Relaxed surfaces of Rh3AuZn4 (Pmmm)

Miller indices refer to the conventional cell with roughly a = 3.2 Å, b = 4.3 Å, c = 8.5 Å. A slab's termination, or an adsorbate's site, needn't be the most stable one. Unless it was free, the lattice is the bulk crystal's, which may come from another functional.

A (001) slab (1 Au, 3 Rh and 4 Zn atoms), relaxed in RPBE with the first 4 atoms held:
8
Lattice="3.1837 0 0 0 4.2851 0 0 0 20.82" pbc="T T F"
Au 0 0 5.909
Zn 1.592 2.143 5.889
Rh 0 2.143 8.027
Zn 1.592 0 8.172
Zn 1.592 2.143 10.147
Rh 0 0 10.241
Rh 0 2.143 12.196
Zn 1.592 0 12.383

A (001) slab (1 Au, 3 Rh and 4 Zn atoms), relaxed in RPBE with the first 4 atoms held:
8
Lattice="3.1837 0 0 0 4.2851 0 0 0 20.82" pbc="T T F"
Zn 1.592 0 5.947
Rh 0 2.143 6.081
Rh 0 0 8.106
Zn 1.592 2.143 8.106
Zn 1.592 0 10.144
Rh 0 2.143 10.268
Au 0 0 12.404
Zn 1.592 2.143 12.41

A (001) slab with H added as an adsorbate (2 Au, 1 H, 6 Rh and 8 Zn atoms), relaxed in RPBE with the first 8 atoms held:
17
Lattice="3.1837 4.2851 0 -3.1837 4.2851 0 0 0 20.82" pbc="T T F"
Au 0 0 5.909
Zn -1.592 2.143 5.889
Zn 1.592 2.143 5.889
Au 0 4.285 5.909
Rh 0 2.143 8.027
Rh 0 6.428 8.027
Zn -1.592 4.285 8.172
Zn 1.592 4.285 8.172
Rh 0 4.282 10.232
Zn -1.592 6.425 10.156
Zn 1.592 6.425 10.153
Rh 0 8.567 10.232
Rh 0.018 2.138 12.26
Rh -0.018 6.423 12.26
Zn -1.592 4.254 12.369
Zn 1.592 4.309 12.368
H 1.592 2.155 13.042

A (001) slab with H added as an adsorbate (2 Au, 1 H, 6 Rh and 8 Zn atoms), relaxed in RPBE with the first 8 atoms held:
17
Lattice="3.1837 4.2851 0 -3.1837 4.2851 0 0 0 20.82" pbc="T T F"
Au 0 0 5.909
Zn -1.592 2.143 5.889
Zn 1.592 2.143 5.889
Au 0 4.285 5.909
Rh 0 2.143 8.027
Rh 0 6.428 8.027
Zn -1.592 4.285 8.172
Zn 1.592 4.285 8.172
Zn -1.564 6.428 10.125
Zn 1.564 6.428 10.125
Rh 0 0.014 10.262
Rh 0 4.271 10.262
Rh 0 2.143 12.19
Rh 0 6.428 12.19
Zn -1.592 4.285 12.428
Zn 1.592 4.285 12.428
H 0 2.143 13.764

A (001) slab with OH added as an adsorbate (2 Au, 1 H, 1 O, 6 Rh and 8 Zn atoms), relaxed in RPBE with the first 8 atoms held:
18
Lattice="3.1837 4.2851 0 -3.1837 4.2851 0 0 0 20.82" pbc="T T F"
Au 0 0 5.909
Zn -1.592 2.143 5.889
Zn 1.592 2.143 5.889
Au 0 4.285 5.909
Rh 0 2.143 8.027
Rh 0 6.428 8.027
Zn -1.592 4.285 8.172
Zn 1.592 4.285 8.172
Zn -1.579 2.173 10.125
Zn 1.579 2.173 10.125
Rh 0 0.046 10.274
Rh 0 4.325 10.266
Rh 0 6.525 12.124
Rh 0.001 2.12 12.179
Zn -1.62 4.339 12.456
Zn 1.62 4.341 12.456
O 0.002 3.8 13.737
H 0.005 3.412 14.629

A (001) slab with OH added as an adsorbate (2 Au, 1 H, 1 O, 6 Rh and 8 Zn atoms), relaxed in RPBE with the first 8 atoms held:
18
Lattice="3.1837 4.2851 0 -3.1837 4.2851 0 0 0 20.82" pbc="T T F"
Zn -1.592 4.285 5.947
Zn 1.592 4.285 5.947
Rh 0 2.143 6.081
Rh 0 6.428 6.081
Rh 0 0 8.106
Zn -1.592 2.143 8.106
Zn 1.592 2.143 8.106
Rh 0 4.285 8.106
Zn -1.591 4.286 10.097
Zn 1.592 4.286 10.097
Rh 0.001 2.142 10.33
Rh 0.001 6.446 10.326
Au 0 0.203 12.281
Au 0 4.239 12.264
Zn -1.502 6.496 12.551
Zn 1.503 6.496 12.552
O 0 6.827 14.022
H 0.001 7.285 14.882

A (001) slab with OH added as an adsorbate (2 Au, 1 H, 1 O, 6 Rh and 8 Zn atoms), relaxed in RPBE with the first 8 atoms held:
18
Lattice="3.1837 4.2851 0 -3.1837 4.2851 0 0 0 20.82" pbc="T T F"
Au 0 0 5.909
Zn -1.592 2.143 5.889
Zn 1.592 2.143 5.889
Au 0 4.285 5.909
Rh 0 2.143 8.027
Rh 0 6.428 8.027
Zn -1.592 4.285 8.172
Zn 1.592 4.285 8.172
Zn -1.582 2.155 10.105
Rh 0.042 0.06 10.243
Zn 1.573 2.194 10.193
Rh -0.031 4.32 10.254
Rh 0.086 6.422 12.154
Rh -0.165 2.178 12.266
Zn 1.634 4.204 12.297
Zn -1.674 4.472 12.473
O -0.911 3.286 13.962
H -0.21 3.73 14.47

A (001) slab with OH added as an adsorbate (2 Au, 1 H, 1 O, 6 Rh and 8 Zn atoms), relaxed in RPBE with the first 8 atoms held:
18
Lattice="3.1837 4.2851 0 -3.1837 4.2851 0 0 0 20.82" pbc="T T F"
Zn -1.592 4.285 5.947
Zn 1.592 4.285 5.947
Rh 0 2.143 6.081
Rh 0 6.428 6.081
Rh 0 0 8.106
Zn -1.592 2.143 8.106
Zn 1.592 2.143 8.106
Rh 0 4.285 8.106
Zn 1.592 4.246 10.082
Zn -1.592 4.337 10.129
Rh -0.074 2.164 10.323
Rh 0.074 6.449 10.323
Au 0.098 4.365 12.293
Au 3.086 4.365 12.293
Zn -1.592 6.421 12.31
Zn -1.592 2.253 12.675
O -1.592 3.213 14.338
H -1.592 2.661 15.138

A (112) slab (4 Au, 12 Rh and 16 Zn atoms), relaxed in RPBE:
32
Lattice="5.3384 0 0 -1.541 9.9931 0 0 0 21.0353" pbc="T T F"
Zn 2.672 3.724 7.03
Zn 4.429 1.072 7.08
Au 0.002 3.698 7.078
Zn 0.915 6.268 7.196
Zn -0.76 8.698 7.24
Rh 1.736 1.213 7.377
Rh 3.585 6.183 7.384
Rh 1.919 8.662 7.395
Au 3.469 2.404 9.347
Rh 1.767 4.855 9.32
Zn 0.783 2.417 9.418
Rh 0 7.382 9.412
Zn 4.439 4.943 9.48
Zn 2.659 7.399 9.519
Zn 0.949 9.804 9.463
Rh 3.617 9.936 9.462
Zn 0.781 6.052 11.516
Zn 4.198 1.041 11.617
Rh -0.177 3.514 11.573
Zn 2.49 3.646 11.572
Rh 3.44 6.068 11.624
Zn -0.999 8.508 11.555
Au 1.512 1.053 11.688
Rh 1.672 8.596 11.716
Rh 1.52 4.789 13.64
Rh 3.245 2.245 13.658
Rh -0.145 7.268 13.651
Zn 4.2 4.753 13.796
Zn 2.524 7.183 13.839
Zn 0.552 2.385 13.955
Zn 0.768 9.727 14.005
Au 3.438 9.753 13.957

A (112) slab with H added as an adsorbate (4 Au, 1 H, 12 Rh and 16 Zn atoms), relaxed in RPBE with the first 16 atoms held:
33
Lattice="5.3384 0 0 -1.541 9.9931 0 0 0 21.0353" pbc="T T F"
Zn 4.429 1.072 5.83
Au 0.002 3.698 5.828
Zn 2.672 3.724 5.78
Zn 0.915 6.268 5.946
Zn -0.76 8.698 5.99
Rh 1.736 1.213 6.127
Rh 3.585 6.183 6.134
Rh 1.919 8.662 6.145
Au 3.469 2.404 8.097
Rh 1.767 4.855 8.07
Zn 0.783 2.417 8.168
Zn 4.439 4.943 8.23
Rh 0 7.382 8.162
Zn 0.949 9.804 8.213
Rh 3.617 9.936 8.212
Zn 2.659 7.399 8.269
Rh -0.176 3.511 10.322
Zn 2.484 3.658 10.312
Zn 0.775 6.051 10.298
Zn -0.99 8.502 10.299
Au 1.506 1.05 10.43
Zn 4.194 1.045 10.371
Rh 3.435 6.068 10.377
Rh 1.679 8.604 10.46
Rh 3.204 2.272 12.393
Rh 1.519 4.757 12.463
Rh -0.173 7.275 12.467
Zn 4.201 4.75 12.551
Zn 2.511 7.178 12.581
Zn 0.509 2.353 12.711
Au 3.452 9.723 12.696
Zn 0.783 9.745 12.766
H 0.818 6.098 13.339

A (112) slab with H added as an adsorbate (4 Au, 1 H, 12 Rh and 16 Zn atoms), relaxed in RPBE with the first 16 atoms held:
33
Lattice="5.3384 0 0 -1.541 9.9931 0 0 0 21.0353" pbc="T T F"
Zn 4.429 1.072 5.83
Au 0.002 3.698 5.828
Zn 2.672 3.724 5.78
Zn 0.915 6.268 5.946
Zn -0.76 8.698 5.99
Rh 1.736 1.213 6.127
Rh 3.585 6.183 6.134
Rh 1.919 8.662 6.145
Au 3.469 2.404 8.097
Rh 1.767 4.855 8.07
Zn 0.783 2.417 8.168
Zn 4.439 4.943 8.23
Rh 0 7.382 8.162
Zn 0.949 9.804 8.213
Rh 3.617 9.936 8.212
Zn 2.659 7.399 8.269
Rh -0.159 3.532 10.325
Zn 2.511 3.657 10.321
Zn 0.793 6.06 10.278
Zn -0.984 8.52 10.298
Au 1.529 1.052 10.44
Zn 4.217 1.056 10.363
Rh 3.458 6.092 10.396
Rh 1.698 8.611 10.452
Rh 3.246 2.23 12.404
Rh 1.548 4.757 12.396
Rh -0.145 7.287 12.427
Zn 4.226 4.759 12.556
Zn 2.5 7.178 12.623
Zn 0.56 2.375 12.707
Au 3.427 9.766 12.699
Zn 0.76 9.716 12.798
H 0.705 7.661 13.768

A (112) slab with OH added as an adsorbate (4 Au, 1 H, 1 O, 12 Rh and 16 Zn atoms), relaxed in RPBE with the first 16 atoms held:
34
Lattice="5.3384 0 0 -1.541 9.9931 0 0 0 21.0353" pbc="T T F"
Zn 4.429 1.072 5.83
Au 0.002 3.698 5.828
Zn 2.672 3.724 5.78
Zn 0.915 6.268 5.946
Zn -0.76 8.698 5.99
Rh 1.736 1.213 6.127
Rh 3.585 6.183 6.134
Rh 1.919 8.662 6.145
Au 3.469 2.404 8.097
Rh 1.767 4.855 8.07
Zn 0.783 2.417 8.168
Zn 4.439 4.943 8.23
Rh 0 7.382 8.162
Zn 0.949 9.804 8.213
Rh 3.617 9.936 8.212
Zn 2.659 7.399 8.269
Zn 4.187 1.044 10.342
Rh -0.175 3.498 10.347
Zn 2.49 3.634 10.313
Zn 0.771 6.044 10.254
Zn -1.017 8.502 10.286
Rh 3.428 6.06 10.369
Au 1.505 1.046 10.525
Rh 1.635 8.6 10.47
Rh 3.392 2.335 12.386
Rh 1.56 4.832 12.369
Rh -0.144 7.276 12.383
Zn 4.244 4.792 12.55
Zn 2.519 7.197 12.592
Au 3.417 9.718 12.604
Zn 0.59 2.452 12.811
Zn 0.774 9.66 12.883
O 2.026 1.43 14.007
H 2.352 1.657 14.895

A (112) slab with OH added as an adsorbate (4 Au, 1 H, 1 O, 12 Rh and 16 Zn atoms), relaxed in RPBE with the first 16 atoms held:
34
Lattice="5.3384 0 0 -1.541 9.9931 0 0 0 21.0353" pbc="T T F"
Zn 4.429 1.072 5.83
Au 0.002 3.698 5.828
Zn 2.672 3.724 5.78
Zn 0.915 6.268 5.946
Zn -0.76 8.698 5.99
Rh 1.736 1.213 6.127
Rh 3.585 6.183 6.134
Rh 1.919 8.662 6.145
Au 3.469 2.404 8.097
Rh 1.767 4.855 8.07
Zn 0.783 2.417 8.168
Zn 4.439 4.943 8.23
Rh 0 7.382 8.162
Zn 0.949 9.804 8.213
Rh 3.617 9.936 8.212
Zn 2.659 7.399 8.269
Zn 4.205 1.057 10.342
Rh -0.168 3.527 10.321
Zn 2.503 3.655 10.311
Zn 0.793 6.062 10.271
Zn -0.986 8.513 10.291
Au 1.529 1.048 10.448
Rh 3.455 6.09 10.402
Rh 1.681 8.605 10.501
Rh 3.256 2.244 12.396
Rh 1.522 4.747 12.38
Rh -0.229 7.218 12.383
Zn 4.198 4.735 12.55
Au 3.478 9.778 12.601
Zn 0.571 2.371 12.714
Zn 2.514 7.15 12.673
Zn 0.8 9.791 12.896
O 1.124 8.051 14.041
H 0.762 7.761 14.896

A (112) slab with OH added as an adsorbate (4 Au, 1 H, 1 O, 12 Rh and 16 Zn atoms), relaxed in RPBE with the first 16 atoms held:
34
Lattice="5.3384 0 0 -1.541 9.9931 0 0 0 21.0353" pbc="T T F"
Zn 4.429 1.072 5.83
Au 0.002 3.698 5.828
Zn 2.672 3.724 5.78
Zn 0.915 6.268 5.946
Zn -0.76 8.698 5.99
Rh 1.736 1.213 6.127
Rh 3.585 6.183 6.134
Rh 1.919 8.662 6.145
Au 3.469 2.404 8.097
Rh 1.767 4.855 8.07
Zn 0.783 2.417 8.168
Zn 4.439 4.943 8.23
Rh 0 7.382 8.162
Zn 0.949 9.804 8.213
Rh 3.617 9.936 8.212
Zn 2.659 7.399 8.269
Rh -0.192 3.515 10.322
Zn 2.488 3.623 10.301
Zn 0.763 6.056 10.264
Zn -1.015 8.49 10.303
Au 1.49 1.035 10.438
Zn 4.176 1.027 10.355
Rh 3.421 6.047 10.407
Rh 1.657 8.567 10.485
Rh 1.475 4.72 12.335
Rh 3.215 2.228 12.397
Rh -0.097 7.311 12.4
Zn 4.189 4.683 12.61
Zn 2.481 7.198 12.642
Zn 0.521 2.36 12.72
Au 3.445 9.771 12.692
Zn 0.778 9.73 12.77
O 3.875 6.3 13.952
H 4.142 6.483 14.869
